Relaxed structures from a DFT study of these cases:
- MoF6 adsorbed on a full inhibitor layer of acetic acid (bound by AcOH + NH2* → C2H3O2* + NH3; 4.3 per nm²) on amorphous Si3N4 with 4.3 NH2 and 4.3 NH per nm²
- the reaction MoF6 → MoF5* + F* at a full inhibitor layer of acetic acid (bound by AcOH + NH2* → C2H3O2* + NH3; 4.3 per nm²) on amorphous Si3N4 with 4.3 NH2 and 4.3 NH per nm²
- the reaction N-H* + MoF6 → N-MoF5* + HF at a full inhibitor layer of acetic acid (bound by AcOH + NH2* → C2H3O2* + NH3; 4.3 per nm²) on amorphous Si3N4 with 4.3 NH2 and 4.3 NH per nm²
- the reaction [C2H3O2]* + MoF6 → F* + [C2H3O2]MoF5 at a full inhibitor layer of acetic acid (bound by AcOH + NH2* → C2H3O2* + NH3; 4.3 per nm²) on amorphous Si3N4 with 4.3 NH2 and 4.3 NH per nm²
- MoF6 adsorbed on a full inhibitor layer of acetic acid (bound by AcOH + NH2* → C2H3O2* + NH3; 4.3 per nm²), less one molecule per cell, on amorphous Si3N4 with 4.3 NH2 and 4.3 NH per nm²
- the reaction MoF6 → MoF5* + F* at a full inhibitor layer of acetic acid (bound by AcOH + NH2* → C2H3O2* + NH3; 4.3 per nm²), less one molecule per cell, on amorphous Si3N4 with 4.3 NH2 and 4.3 NH per nm²
- the reaction N-H* + MoF6 → N-MoF5* + HF at a full inhibitor layer of acetic acid (bound by AcOH + NH2* → C2H3O2* + NH3; 4.3 per nm²), less one molecule per cell, on amorphous Si3N4 with 4.3 NH2 and 4.3 NH per nm²
- the reaction [C2H3O2]* + MoF6 → F* + [C2H3O2]MoF5 at a full inhibitor layer of acetic acid (bound by AcOH + NH2* → C2H3O2* + NH3; 4.3 per nm²), less one molecule per cell, on amorphous Si3N4 with 4.3 NH2 and 4.3 NH per nm²

They can include metastable forms and reference structures, such as a clean host or a free molecule. Learned potentials proposed many of the starting structures, and made any amorphous part.

A slab (C10F5H32MoN41O10Si31), relaxed in r2SCAN+rVV10 with the first 39 atoms held:
130
Lattice="10.7284 0 0 0.5929 10.8538 0 0 0 25" pbc="T T F"
H 2.188 4.547 6
H 5.754 2.33 6.18
H 10.494 4.261 6.169
H 3.997 7.335 6.398
H 6.981 8.052 6.418
H 3.483 2.948 6.589
H 6.258 10.457 6.727
H 5.228 4.859 6.786
Si 1.007 4.577 6.898
H 1.956 8.568 7.009
H 10.335 1.802 7.179
N 3.734 6.919 7.282
Si 5.192 1.868 7.478
N 3.711 2.662 7.536
N 8.811 6.255 7.483
H 2.967 10.382 7.474
N 5.474 0.144 7.553
H 8.732 0.884 7.606
H 11.187 8.916 7.608
N 0.959 6.191 7.706
Si 7.428 7.49 7.714
N 8.138 0.096 7.828
Si 4.791 5.75 7.882
Si 2.231 7.385 7.867
N 10.335 8.554 8.019
N 1.193 3.546 8.275
Si 10.277 6.88 8.401
N 3.258 10.443 8.433
Si 10.619 2.415 8.501
N 6.178 6.616 8.522
Si 6.697 0.455 8.707
N 6.376 2.136 8.839
Si 2.889 3.427 8.774
Si 9.291 9.658 8.783
Si 8.696 4.95 8.914
N 7.897 8.588 8.904
N 9.094 3.269 8.985
N 3.942 4.813 9.137
N 2.371 7.853 9.543
Si 2.268 0.794 9.62
N 0.545 1.152 9.57
Si 3.484 9.26 9.632
Si 7.489 3.035 9.845
N 9.798 5.965 9.797
N 7.27 4.744 9.88
N 3.098 2.256 9.982
N 4.975 8.631 10.012
Si 6.63 8.92 10.029
Si 6.415 6.197 10.213
N 7.101 10.531 10.333
N 9.642 10.531 10.305
Si 3.935 5.075 10.834
N 3.411 10.551 10.818
Si 10.508 0.295 10.89
Si 1.981 7.04 11.092
N 7.018 7.594 11.09
N 5.003 6.284 11.233
N 2.296 5.32 11.265
N 7.769 2.492 11.479
Si 10.023 5.735 11.466
Si 8.416 10.322 11.497
Si 3.677 2.444 11.604
N 4.669 3.786 11.634
Si 4.719 7.936 11.635
N 0.957 9.689 11.575
N 0.396 7.043 11.75
N 10.516 4.108 11.847
N 3.029 7.985 12.128
N 4.752 1.253 12.172
N 10.465 1.355 12.289
Si 9.411 2.758 12.3
Si 1.452 4.219 12.343
Si 10.62 8.566 12.318
N 8.964 8.836 12.306
Si 4.383 10.711 12.275
Si 6.449 1.718 12.538
N 2.21 2.673 12.515
N 8.699 6.008 12.509
Si 7.923 7.495 12.51
H 4.913 4.092 12.575
N 5.242 9.276 12.612
Si 2.166 9.368 12.766
N 7.351 0.325 12.862
Si 1.284 1.392 13.207
H 8.611 5.424 13.336
N 2.911 10.822 13.306
H 5.759 9.22 13.478
H 7.565 0.014 13.8
O 9.053 3.202 13.843
N 0.85 8.784 13.832
O 6.258 2.7 13.871
O 1.44 4.823 13.919
O 7.025 7.691 13.892
O 3.649 5.212 14.057
C 2.571 5.099 14.603
O 0.766 1.718 14.752
O 7.113 5.707 14.943
C 6.694 6.833 14.895
C 5.766 2.104 15.009
O 5.535 0.923 15.051
C 8.94 2.682 15.097
F 10.462 6.76 15.103
O 8.588 1.556 15.315
H 4.8 7.643 15.38
F 9.329 8.974 15.456
O 2.819 2.125 15.551
Mo 11.105 8.445 15.598
C 1.655 1.895 15.765
H 5.063 3.957 15.75
F 2.213 8.121 15.83
H 10.296 4.072 15.935
C 5.764 7.472 15.869
H 8.627 4.579 15.988
C 5.595 3.08 16.118
C 9.281 3.716 16.118
C 2.382 5.209 16.081
H 6.151 8.444 16.178
F 0.657 10.131 16.302
H 6.578 3.421 16.444
H 1.347 5.387 16.359
H 2.721 4.263 16.51
H 3.015 6.001 16.47
H 5.62 6.822 16.728
H 5.064 2.606 16.936
H 10.734 1.531 17.103
C 1.055 1.801 17.13
H 9.186 3.309 17.12
F 11.011 7.745 17.343
H 1.197 2.755 17.641
H 1.612 1.047 17.686

A slab (C10H33N41O10Si31), relaxed in r2SCAN+rVV10 with the first 39 atoms held:
125
Lattice="10.7284 0 0 0.5929 10.8538 0 0 0 25" pbc="T T F"
H 2.188 4.547 6
H 5.754 2.33 6.18
H 10.494 4.261 6.169
H 3.997 7.335 6.398
H 6.981 8.052 6.418
H 3.483 2.948 6.589
H 6.258 10.457 6.727
H 5.228 4.859 6.786
Si 1.007 4.577 6.898
H 1.956 8.568 7.009
H 10.335 1.802 7.179
N 3.734 6.919 7.282
Si 5.192 1.868 7.478
N 3.711 2.662 7.536
N 8.811 6.255 7.483
H 2.967 10.382 7.474
N 5.474 0.144 7.553
H 8.732 0.884 7.606
H 11.187 8.916 7.608
N 0.959 6.191 7.706
Si 7.428 7.49 7.714
N 8.138 0.096 7.828
Si 4.791 5.75 7.882
Si 2.231 7.385 7.867
N 10.335 8.554 8.019
N 1.193 3.546 8.275
Si 10.277 6.88 8.401
N 3.258 10.443 8.433
Si 10.619 2.415 8.501
N 6.178 6.616 8.522
Si 6.697 0.455 8.707
N 6.376 2.136 8.839
Si 2.889 3.427 8.774
Si 9.291 9.658 8.783
Si 8.696 4.95 8.914
N 7.897 8.588 8.904
N 9.094 3.269 8.985
N 3.942 4.813 9.137
N 2.371 7.853 9.543
Si 2.262 0.793 9.617
N 0.538 1.143 9.572
Si 3.484 9.26 9.635
Si 7.492 3.037 9.838
N 9.795 5.963 9.791
N 7.27 4.745 9.88
N 3.082 2.263 9.99
N 4.978 8.629 10.012
Si 6.633 8.921 10.031
Si 6.419 6.2 10.213
N 7.105 10.53 10.343
N 9.643 10.51 10.313
Si 3.932 5.091 10.83
N 3.418 10.559 10.81
Si 10.516 0.261 10.899
Si 1.969 7.066 11.102
N 7.04 7.591 11.086
N 5.011 6.289 11.239
N 2.298 5.335 11.272
N 7.774 2.502 11.476
Si 10.029 5.747 11.453
Si 8.423 10.297 11.512
Si 3.669 2.456 11.603
N 4.66 3.798 11.634
Si 4.709 7.943 11.637
N 0.962 9.687 11.623
N 0.386 7.046 11.748
N 10.507 4.104 11.819
N 3.037 7.997 12.135
N 4.748 1.263 12.161
N 10.466 1.36 12.279
Si 9.417 2.76 12.275
Si 1.438 4.23 12.322
Si 4.379 10.713 12.26
Si 10.654 8.56 12.433
N 8.979 8.834 12.357
Si 6.442 1.716 12.504
N 2.216 2.699 12.546
N 8.71 5.999 12.517
Si 7.943 7.492 12.502
H 4.917 4.103 12.57
N 5.244 9.282 12.608
Si 2.147 9.363 12.843
N 7.298 0.301 12.862
Si 1.28 1.392 13.189
N 2.935 10.844 13.309
H 8.681 5.442 13.365
H 5.825 9.253 13.431
H 7.743 0.205 13.768
O 6.279 2.725 13.833
O 9.079 3.164 13.854
O 1.307 4.927 13.863
O 6.989 7.615 13.871
N 0.881 8.783 13.878
O 3.504 5.269 14.171
C 2.361 5.337 14.575
H 0.987 8.077 14.591
O 0.811 1.733 14.73
C 5.691 2.248 14.971
C 6.9 6.882 14.999
O 5.346 1.098 15.087
C 9.007 2.549 15.056
O 8.611 1.421 15.209
H 4.82 7.12 15.236
O 7.683 6.008 15.279
H 4.829 4.057 15.624
C 1.597 1.752 15.845
C 5.725 7.299 15.823
H 10.438 3.842 15.932
C 1.985 5.876 15.922
C 5.536 3.314 16.001
H 0.937 6.167 15.965
H 5.784 8.369 16.035
O 2.295 2.695 16.106
H 2.364 10.527 16.092
C 9.444 3.456 16.16
H 6.485 3.828 16.155
H 8.775 4.315 16.209
H 2.635 6.709 16.187
H 2.148 5.073 16.644
C 1.42 0.527 16.676
H 5.687 6.725 16.745
H 0.356 0.367 16.858
H 5.16 2.881 16.923
H 9.444 2.917 17.105
H 1.976 0.61 17.605

A slab (C10F6H33MoN41O10Si31), relaxed in r2SCAN+rVV10 with the first 39 atoms held:
132
Lattice="10.7284 0 0 0.5929 10.8538 0 0 0 25" pbc="T T F"
H 2.188 4.547 6
H 5.754 2.33 6.18
H 10.494 4.261 6.169
H 3.997 7.335 6.398
H 6.981 8.052 6.418
H 3.483 2.948 6.589
H 6.258 10.457 6.727
H 5.228 4.859 6.786
Si 1.007 4.577 6.898
H 1.956 8.568 7.009
H 10.335 1.802 7.179
N 3.734 6.919 7.282
Si 5.192 1.868 7.478
N 3.711 2.662 7.536
N 8.811 6.255 7.483
H 2.967 10.382 7.474
N 5.474 0.144 7.553
H 8.732 0.884 7.606
H 11.187 8.916 7.608
N 0.959 6.191 7.706
Si 7.428 7.49 7.714
N 8.138 0.096 7.828
Si 4.791 5.75 7.882
Si 2.231 7.385 7.867
N 10.335 8.554 8.019
N 1.193 3.546 8.275
Si 10.277 6.88 8.401
N 3.258 10.443 8.433
Si 10.619 2.415 8.501
N 6.178 6.616 8.522
Si 6.697 0.455 8.707
N 6.376 2.136 8.839
Si 2.889 3.427 8.774
Si 9.291 9.658 8.783
Si 8.696 4.95 8.914
N 7.897 8.588 8.904
N 9.094 3.269 8.985
N 3.942 4.813 9.137
N 2.371 7.853 9.543
Si 2.239 0.802 9.616
N 0.528 1.134 9.618
Si 3.457 9.269 9.642
Si 7.491 3.037 9.835
N 9.797 5.975 9.796
N 7.269 4.747 9.881
N 3.085 2.265 9.988
N 4.974 8.689 9.982
Si 6.625 8.939 10.005
Si 6.386 6.188 10.202
N 9.752 10.433 10.341
N 7.152 10.538 10.316
Si 3.905 5.093 10.827
N 3.326 10.555 10.827
Si 10.569 0.223 11.04
Si 1.974 7.09 11.111
N 6.909 7.613 11.102
N 4.97 6.297 11.196
N 2.28 5.356 11.27
N 7.781 2.485 11.459
Si 10.026 5.756 11.461
Si 8.453 10.293 11.471
Si 3.685 2.472 11.598
N 4.663 3.822 11.638
Si 4.765 7.959 11.598
N 10.511 4.126 11.83
N 0.396 7.058 11.784
N 4.778 1.262 12.095
N 3.065 8.046 12.058
N 0.862 9.682 12.141
N 8.873 8.795 12.221
Si 4.372 10.749 12.25
N 10.509 1.408 12.32
Si 9.428 2.771 12.276
Si 1.44 4.26 12.341
Si 6.473 1.693 12.499
N 8.684 6.025 12.488
Si 7.855 7.484 12.492
Si 10.489 8.456 12.528
N 2.249 2.744 12.551
H 4.962 4.128 12.563
N 5.206 9.306 12.626
N 7.409 0.326 12.83
Si 2.321 9.346 12.999
H 8.475 5.333 13.199
N 2.38 0.078 13.305
Si 1.323 1.46 13.251
H 5.861 9.333 13.394
O 8.997 3.263 13.793
H 8.144 10.826 13.765
O 6.24 2.617 13.875
O 1.36 4.849 13.921
O 7.031 7.699 13.923
F 10.425 8.138 14.107
O 3.42 5.706 14.168
O 6.518 5.583 14.458
H 2.881 7.681 14.544
N 2.303 8.53 14.564
C 2.441 5.173 14.655
C 6.463 6.758 14.722
O 0.793 1.906 14.758
O 5.53 0.762 14.937
C 5.747 1.948 14.966
C 8.826 2.804 15.055
F 0.797 10.215 15.238
O 8.608 1.655 15.324
H 5.107 8.138 15.606
H 9.793 4.536 15.841
H 8.039 4.593 15.836
O 2.694 1.587 15.905
C 1.5 1.736 15.908
H 5.419 3.865 15.861
C 5.819 7.37 15.917
C 8.895 3.942 16.024
C 2.351 4.79 16.091
C 5.561 2.826 16.155
H 2.865 3.833 16.192
F 0.63 7.03 16.189
Mo 1.38 8.726 16.216
H 1.322 4.68 16.417
H 5.314 6.612 16.506
H 6.579 7.88 16.513
H 4.733 2.439 16.742
H 2.868 5.523 16.703
H 6.47 2.754 16.756
H 10.473 1.208 17.003
H 8.864 3.578 17.047
F 2.78 7.733 16.956
C 0.642 1.813 17.127
F 10.508 9.111 17.089
H 0.322 2.847 17.262
F 2.19 9.965 17.316
H 1.216 1.499 17.992

A slab (C10F6H33MoN41O10Si31), relaxed in r2SCAN+rVV10 with the first 39 atoms held:
132
Lattice="10.7284 0 0 0.5929 10.8538 0 0 0 25" pbc="T T F"
H 2.188 4.547 6
H 5.754 2.33 6.18
H 10.494 4.261 6.169
H 3.997 7.335 6.398
H 6.981 8.052 6.418
H 3.483 2.948 6.589
H 6.258 10.457 6.727
H 5.228 4.859 6.786
Si 1.007 4.577 6.898
H 1.956 8.568 7.009
H 10.335 1.802 7.179
N 3.734 6.919 7.282
Si 5.192 1.868 7.478
N 3.711 2.662 7.536
N 8.811 6.255 7.483
H 2.967 10.382 7.474
N 5.474 0.144 7.553
H 8.732 0.884 7.606
H 11.187 8.916 7.608
N 0.959 6.191 7.706
Si 7.428 7.49 7.714
N 8.138 0.096 7.828
Si 4.791 5.75 7.882
Si 2.231 7.385 7.867
N 10.335 8.554 8.019
N 1.193 3.546 8.275
Si 10.277 6.88 8.401
N 3.258 10.443 8.433
Si 10.619 2.415 8.501
N 6.178 6.616 8.522
Si 6.697 0.455 8.707
N 6.376 2.136 8.839
Si 2.889 3.427 8.774
Si 9.291 9.658 8.783
Si 8.696 4.95 8.914
N 7.897 8.588 8.904
N 9.094 3.269 8.985
N 3.942 4.813 9.137
N 2.371 7.853 9.543
Si 2.234 0.799 9.615
N 0.523 1.129 9.619
Si 3.458 9.268 9.639
Si 7.489 3.039 9.835
N 9.795 5.972 9.792
N 7.267 4.748 9.88
N 3.091 2.255 9.976
N 4.971 8.69 9.996
Si 6.627 8.937 10.009
Si 6.389 6.192 10.204
N 7.156 10.535 10.321
N 9.752 10.41 10.351
Si 3.907 5.1 10.826
N 3.315 10.549 10.831
Si 10.565 0.211 11.045
Si 1.966 7.094 11.107
N 6.928 7.613 11.099
N 4.973 6.304 11.202
N 2.277 5.364 11.252
N 7.779 2.491 11.46
Si 10.019 5.757 11.457
Si 8.451 10.282 11.488
Si 3.687 2.476 11.583
N 4.666 3.825 11.632
Si 4.749 7.961 11.612
N 10.506 4.127 11.826
N 0.385 7.063 11.761
N 4.777 1.266 12.085
N 3.049 8.035 12.087
N 0.854 9.682 12.179
Si 4.372 10.757 12.247
N 10.5 1.405 12.313
Si 9.423 2.774 12.27
Si 1.441 4.266 12.318
N 8.874 8.798 12.272
Si 6.466 1.702 12.501
N 2.235 2.751 12.503
N 8.68 6.017 12.489
Si 7.855 7.478 12.5
H 4.916 4.127 12.573
Si 10.493 8.437 12.561
N 5.19 9.307 12.639
N 7.384 0.322 12.833
Si 2.324 9.358 13.015
Si 1.321 1.478 13.215
H 8.479 5.334 13.211
N 2.381 0.102 13.304
H 5.863 9.342 13.391
H 7.6 0.028 13.775
O 9.006 3.241 13.797
O 6.242 2.626 13.876
O 1.364 4.893 13.889
O 6.993 7.666 13.913
O 3.518 5.523 14.05
F 10.492 8.05 14.114
C 2.443 5.306 14.575
O 6.689 5.549 14.592
N 2.315 8.665 14.649
O 0.805 1.908 14.736
H 2.911 7.832 14.66
C 6.531 6.728 14.778
O 5.461 0.802 14.944
C 5.733 1.977 14.974
C 8.871 2.752 15.054
O 8.624 1.604 15.302
F 0.587 10.296 15.39
O 2.811 2.512 15.53
H 5.163 8.129 15.628
C 1.657 2.233 15.736
H 9.932 4.418 15.84
H 5.295 3.86 15.87
H 8.183 4.545 15.911
C 9.02 3.858 16.049
C 2.198 5.466 16.037
C 5.857 7.352 15.952
C 5.615 2.863 16.165
H 1.154 5.668 16.261
H 2.833 6.247 16.44
Mo 1.756 9.285 16.38
F 3.025 10.635 16.448
H 2.505 4.532 16.508
H 5.346 6.596 16.54
H 6.603 2.942 16.623
H 6.611 7.854 16.565
F 0.554 7.938 16.776
H 4.926 2.413 16.871
H 10.815 1.664 17.091
C 1.003 2.248 17.081
H 9.022 3.465 17.062
F 3.038 8.229 17.195
H 0.767 3.281 17.343
H 1.708 1.867 17.817
F 1.061 10.136 17.903

A slab (C10F6H33MoN41O10Si31), relaxed in r2SCAN+rVV10 with the first 39 atoms held:
132
Lattice="10.7284 0 0 0.5929 10.8538 0 0 0 25" pbc="T T F"
H 2.188 4.547 6
H 5.754 2.33 6.18
H 10.494 4.261 6.169
H 3.997 7.335 6.398
H 6.981 8.052 6.418
H 3.483 2.948 6.589
H 6.258 10.457 6.727
H 5.228 4.859 6.786
Si 1.007 4.577 6.898
H 1.956 8.568 7.009
H 10.335 1.802 7.179
N 3.734 6.919 7.282
Si 5.192 1.868 7.478
N 3.711 2.662 7.536
N 8.811 6.255 7.483
H 2.967 10.382 7.474
N 5.474 0.144 7.553
H 8.732 0.884 7.606
H 11.187 8.916 7.608
N 0.959 6.191 7.706
Si 7.428 7.49 7.714
N 8.138 0.096 7.828
Si 4.791 5.75 7.882
Si 2.231 7.385 7.867
N 10.335 8.554 8.019
N 1.193 3.546 8.275
Si 10.277 6.88 8.401
N 3.258 10.443 8.433
Si 10.619 2.415 8.501
N 6.178 6.616 8.522
Si 6.697 0.455 8.707
N 6.376 2.136 8.839
Si 2.889 3.427 8.774
Si 9.291 9.658 8.783
Si 8.696 4.95 8.914
N 7.897 8.588 8.904
N 9.094 3.269 8.985
N 3.942 4.813 9.137
N 2.371 7.853 9.543
Si 2.262 0.795 9.617
N 0.538 1.137 9.567
Si 3.483 9.258 9.634
Si 7.497 3.037 9.831
N 9.797 5.961 9.785
N 7.266 4.742 9.873
N 3.08 2.265 9.995
N 4.98 8.633 10.026
Si 6.64 8.916 10.041
Si 6.42 6.197 10.215
N 9.637 10.505 10.318
N 7.101 10.531 10.35
Si 3.928 5.094 10.828
N 3.431 10.56 10.806
Si 10.515 0.253 10.895
Si 1.961 7.071 11.106
N 7.054 7.58 11.082
N 5.007 6.293 11.234
N 2.297 5.34 11.27
Si 10.03 5.748 11.443
N 7.787 2.494 11.459
Si 8.417 10.302 11.526
Si 3.661 2.459 11.616
N 4.654 3.8 11.632
Si 4.692 7.939 11.647
N 0.967 9.677 11.612
N 11.106 7.051 11.747
N 10.517 4.107 11.806
N 3.027 7.994 12.148
N 4.748 1.27 12.188
N 10.466 1.355 12.267
Si 9.429 2.763 12.262
Si 1.44 4.237 12.325
Si 4.385 10.709 12.262
Si 10.643 8.566 12.437
N 8.967 8.839 12.371
Si 6.449 1.731 12.485
N 8.692 5.977 12.486
Si 7.94 7.485 12.506
N 2.21 2.702 12.558
H 4.899 4.116 12.567
N 5.266 9.277 12.604
N 7.296 0.319 12.877
Si 2.137 9.362 12.858
Si 1.277 1.39 13.19
N 2.931 10.848 13.294
H 8.795 5.489 13.369
H 5.624 9.168 13.543
H 7.758 0.237 13.777
O 6.349 2.82 13.751
O 9.13 3.193 13.844
O 1.327 4.95 13.856
O 6.974 7.527 13.886
N 0.856 8.816 13.873
O 3.539 5.183 14.167
C 2.4 5.354 14.55
F 0.816 1.734 14.668
H 0.894 8.222 14.686
C 5.846 2.56 14.977
C 9.05 2.598 15.058
C 7.394 7.13 15.108
O 8.598 1.494 15.228
O 5.34 1.506 15.282
O 8.52 6.736 15.312
F 3.843 9.215 15.504
H 6.829 4.362 15.586
H 5.366 6.924 15.746
H 5.072 4.35 15.763
C 2.055 6.053 15.827
H 2.5 7.048 15.798
C 5.979 3.748 15.876
H 10.658 3.522 16.046
H 9.205 4.509 16.021
H 0.981 6.123 15.986
C 9.57 3.489 16.141
C 6.326 7.261 16.14
O 2.747 2.993 16.378
H 6.226 8.318 16.396
O 2.785 0.776 16.692
H 2.521 5.519 16.654
F 1.633 9.514 16.76
H 6.075 3.427 16.91
C 3.138 2.082 17.034
H 6.601 6.711 17.036
H 9.302 3.084 17.113
Mo 3.386 9.858 17.181
F 5.185 10.036 17.606
F 3.571 8.139 17.863
H 4.876 1.547 18.112
C 3.965 2.125 18.273
H 4.194 3.159 18.514
F 2.88 10.349 18.896
H 3.418 1.653 19.091

A slab (C8FH30N41O8Si31), relaxed in r2SCAN+rVV10 with the first 39 atoms held:
119
Lattice="10.7284 0 0 0.5929 10.8538 0 0 0 25" pbc="T T F"
H 2.188 4.547 6
H 5.754 2.33 6.18
H 10.494 4.261 6.169
H 3.997 7.335 6.398
H 6.981 8.052 6.418
H 3.483 2.948 6.589
H 6.258 10.457 6.727
H 5.228 4.859 6.786
Si 1.007 4.577 6.898
H 1.956 8.568 7.009
H 10.335 1.802 7.179
N 3.734 6.919 7.282
Si 5.192 1.868 7.478
N 3.711 2.662 7.536
N 8.811 6.255 7.483
H 2.967 10.382 7.474
N 5.474 0.144 7.553
H 8.732 0.884 7.606
H 11.187 8.916 7.608
N 0.959 6.191 7.706
Si 7.428 7.49 7.714
N 8.138 0.096 7.828
Si 4.791 5.75 7.882
Si 2.231 7.385 7.867
N 10.335 8.554 8.019
N 1.193 3.546 8.275
Si 10.277 6.88 8.401
N 3.258 10.443 8.433
Si 10.619 2.415 8.501
N 6.178 6.616 8.522
Si 6.697 0.455 8.707
N 6.376 2.136 8.839
Si 2.889 3.427 8.774
Si 9.291 9.658 8.783
Si 8.696 4.95 8.914
N 7.897 8.588 8.904
N 9.094 3.269 8.985
N 3.942 4.813 9.137
N 2.371 7.853 9.543
Si 2.26 0.794 9.618
N 0.537 1.14 9.571
Si 3.484 9.261 9.636
Si 7.495 3.037 9.835
N 9.795 5.962 9.789
N 7.269 4.743 9.879
N 3.079 2.265 9.993
N 4.978 8.629 10.018
Si 6.634 8.918 10.034
Si 6.419 6.199 10.213
N 7.104 10.529 10.344
N 9.642 10.505 10.316
Si 3.933 5.093 10.828
N 3.419 10.561 10.81
Si 10.518 0.253 10.9
Si 1.966 7.071 11.105
N 7.048 7.585 11.082
N 5.01 6.291 11.24
N 2.302 5.338 11.276
Si 10.029 5.745 11.448
N 7.781 2.497 11.47
Si 8.421 10.294 11.515
Si 3.67 2.457 11.606
N 4.662 3.799 11.63
Si 4.701 7.943 11.642
N 0.962 9.676 11.619
N 10.511 4.1 11.808
N 11.112 7.043 11.751
N 3.033 7.997 12.144
N 4.748 1.267 12.172
N 10.475 1.354 12.279
Si 9.426 2.755 12.27
Si 1.438 4.229 12.313
Si 4.376 10.714 12.265
Si 10.648 8.557 12.438
N 8.972 8.83 12.367
Si 6.448 1.718 12.494
N 8.704 5.986 12.507
Si 7.94 7.483 12.502
N 2.222 2.704 12.555
H 4.927 4.103 12.563
N 5.25 9.285 12.605
N 7.299 0.303 12.863
Si 2.139 9.365 12.853
Si 1.287 1.394 13.198
N 2.929 10.846 13.312
H 8.746 5.466 13.378
H 5.774 9.233 13.465
H 7.743 0.204 13.769
O 6.312 2.756 13.806
O 9.112 3.171 13.853
O 1.297 4.925 13.86
O 6.951 7.557 13.856
N 0.868 8.794 13.877
O 3.493 5.223 14.22
C 2.34 5.311 14.594
H 0.947 8.145 14.644
F 0.864 1.805 14.676
C 5.763 2.313 14.972
C 9.031 2.536 15.048
O 5.385 1.18 15.125
C 7.084 6.965 15.06
O 8.638 1.406 15.178
O 8.064 6.335 15.38
H 5.022 6.697 15.414
H 4.916 4.113 15.669
C 1.945 5.833 15.944
C 5.872 7.179 15.907
C 5.685 3.404 15.989
H 10.545 3.598 16.045
H 6.625 3.955 16.034
H 0.892 6.107 15.983
H 5.651 8.246 15.979
H 8.98 4.39 16.112
C 9.475 3.42 16.167
H 2.581 6.675 16.216
H 2.119 5.041 16.677
H 6.024 6.755 16.896
H 5.431 2.987 16.96
H 9.288 2.933 17.12

A molecule (C2F5H3MoO2), relaxed in r2SCAN+rVV10:
13
C2F5H3MoO2
C 0.54 1.741 0.824
C -0.103 1.571 -0.508
O -0.509 0.246 -0.72
O -0.299 2.377 -1.356
H 1.448 1.137 0.864
H -0.124 1.369 1.606
H 0.774 2.789 0.98
Mo -0.339 -1.555 -0.374
F 1.467 -1.268 -0.093
F -2.118 -1.889 -0.666
F -0.7 -1.215 1.41
F -0.043 -3.291 0.15
F 0.005 -2.013 -2.116

A molecule (C2F5H3MoO2), relaxed in r2SCAN+rVV10:
13
C2F5H3MoO2
C -0.174 2.358 0.197
C -0.067 0.891 0.07
O -0.833 0.205 -0.675
O 0.792 0.208 0.71
H -0.741 2.579 1.104
H -0.7 2.776 -0.658
H 0.816 2.797 0.305
Mo 0.125 -1.649 -0.145
F 1.679 -2.064 0.744
F -0.998 -2.073 -1.537
F -1.059 -1.438 1.239
F -0.107 -3.458 0.134
F 1.267 -1.131 -1.488

A slab (C8F6H32MoN42O8Si31), relaxed in r2SCAN+rVV10 with the first 39 atoms held:
128
Lattice="10.7284 0 0 0.5929 10.8538 0 0 0 25" pbc="T T F"
H 2.188 4.547 6
H 5.754 2.33 6.18
H 10.494 4.261 6.169
H 3.997 7.335 6.398
H 6.981 8.052 6.418
H 3.483 2.948 6.589
H 6.258 10.457 6.727
H 5.228 4.859 6.786
Si 1.007 4.577 6.898
H 1.956 8.568 7.009
H 10.335 1.802 7.179
N 3.734 6.919 7.282
Si 5.192 1.868 7.478
N 3.711 2.662 7.536
N 8.811 6.255 7.483
H 2.967 10.382 7.474
N 5.474 0.144 7.553
H 8.732 0.884 7.606
H 11.187 8.916 7.608
N 0.959 6.191 7.706
Si 7.428 7.49 7.714
N 8.138 0.096 7.828
Si 4.791 5.75 7.882
Si 2.231 7.385 7.867
N 10.335 8.554 8.019
N 1.193 3.546 8.275
Si 10.277 6.88 8.401
N 3.258 10.443 8.433
Si 10.619 2.415 8.501
N 6.178 6.616 8.522
Si 6.697 0.455 8.707
N 6.376 2.136 8.839
Si 2.889 3.427 8.774
Si 9.291 9.658 8.783
Si 8.696 4.95 8.914
N 7.897 8.588 8.904
N 9.094 3.269 8.985
N 3.942 4.813 9.137
N 2.371 7.853 9.543
Si 2.255 0.792 9.619
N 0.535 1.137 9.567
Si 3.483 9.263 9.635
Si 7.487 3.036 9.845
N 9.799 5.96 9.789
N 7.271 4.746 9.881
N 3.087 2.255 9.984
N 4.976 8.64 10.027
Si 6.635 8.921 10.033
Si 6.419 6.2 10.213
N 7.11 10.53 10.336
N 9.654 10.504 10.32
Si 3.942 5.08 10.831
N 3.388 10.549 10.823
Si 10.51 0.293 10.918
Si 1.981 7.051 11.088
N 7.033 7.593 11.088
N 5.007 6.29 11.235
N 2.308 5.333 11.264
Si 10.037 5.732 11.449
N 7.751 2.487 11.474
Si 8.422 10.311 11.511
Si 3.676 2.448 11.599
N 4.679 3.784 11.616
Si 4.71 7.94 11.645
N 0.394 7.046 11.724
N 0.923 9.711 11.699
N 10.534 4.117 11.842
N 3.023 7.992 12.14
N 4.738 1.246 12.17
N 10.489 1.394 12.271
Si 9.392 2.772 12.339
Si 1.459 4.234 12.33
Si 4.362 10.71 12.278
Si 10.617 8.535 12.383
N 8.957 8.831 12.359
Si 6.439 1.717 12.517
N 2.232 2.701 12.534
N 8.719 6.003 12.502
Si 7.923 7.478 12.514
H 4.919 4.084 12.56
N 5.235 9.278 12.626
Si 2.155 9.361 12.839
N 7.335 0.328 12.865
Si 1.282 1.419 13.201
N 2.903 10.839 13.327
H 8.688 5.451 13.353
H 5.713 9.208 13.513
O 6.192 2.729 13.834
H 8.041 10.804 13.793
N 8.93 3.033 13.943
O 1.446 4.897 13.9
O 6.981 7.578 13.886
N 0.91 8.565 13.911
O 3.672 5.187 14.056
H 8.119 3.564 14.213
H 1.169 7.619 14.185
F 10.276 10.563 14.507
C 2.582 5.14 14.585
O 0.752 1.871 14.717
H 9.627 2.958 14.666
C 5.816 2.155 15.018
O 7.431 5.693 15.043
C 6.893 6.769 14.974
O 5.676 0.963 15.128
F 9.584 7.848 15.126
O 2.776 2.18 15.643
H 5.08 7.658 15.63
H 5.068 4.003 15.732
C 1.58 2.116 15.763
Mo 10.621 9.267 15.798
F 1.504 10.202 15.869
C 6.058 7.397 16.039
C 5.659 3.165 16.101
C 2.378 5.338 16.054
F 8.883 9.799 16.228
H 1.328 5.384 16.326
H 6.643 3.563 16.357
H 2.877 6.253 16.37
F 0.896 7.788 16.358
H 6.534 8.327 16.36
H 2.862 4.501 16.559
H 10.804 3.102 16.907
H 5.948 6.718 16.88
C 0.817 2.311 17.034
H 5.195 2.7 16.965
H 0.279 1.394 17.277
F 10.737 9.621 17.615
H 1.496 2.564 17.843
